Relaxed surfaces of HgIn2Te2 (P-3m1)

Miller indices refer to the conventional cell with roughly a = 4.3 Å, c = 11.4 Å. A slab's termination, or an adsorbate's site, needn't be the most stable one. Unless it was free, the lattice is the bulk crystal's, which may come from another functional.

A (0001) slab (HgIn2Te2), relaxed in r2SCAN+rVV10:
5
Lattice="4.2815 0 0 -2.1408 3.7079 0 0 0 22.6269" pbc="T T F"
Te 2.141 1.236 7.171
In 0 0 8.573
Hg 0 0 11.313
In 0 0 14.053
Te 0 2.472 15.456
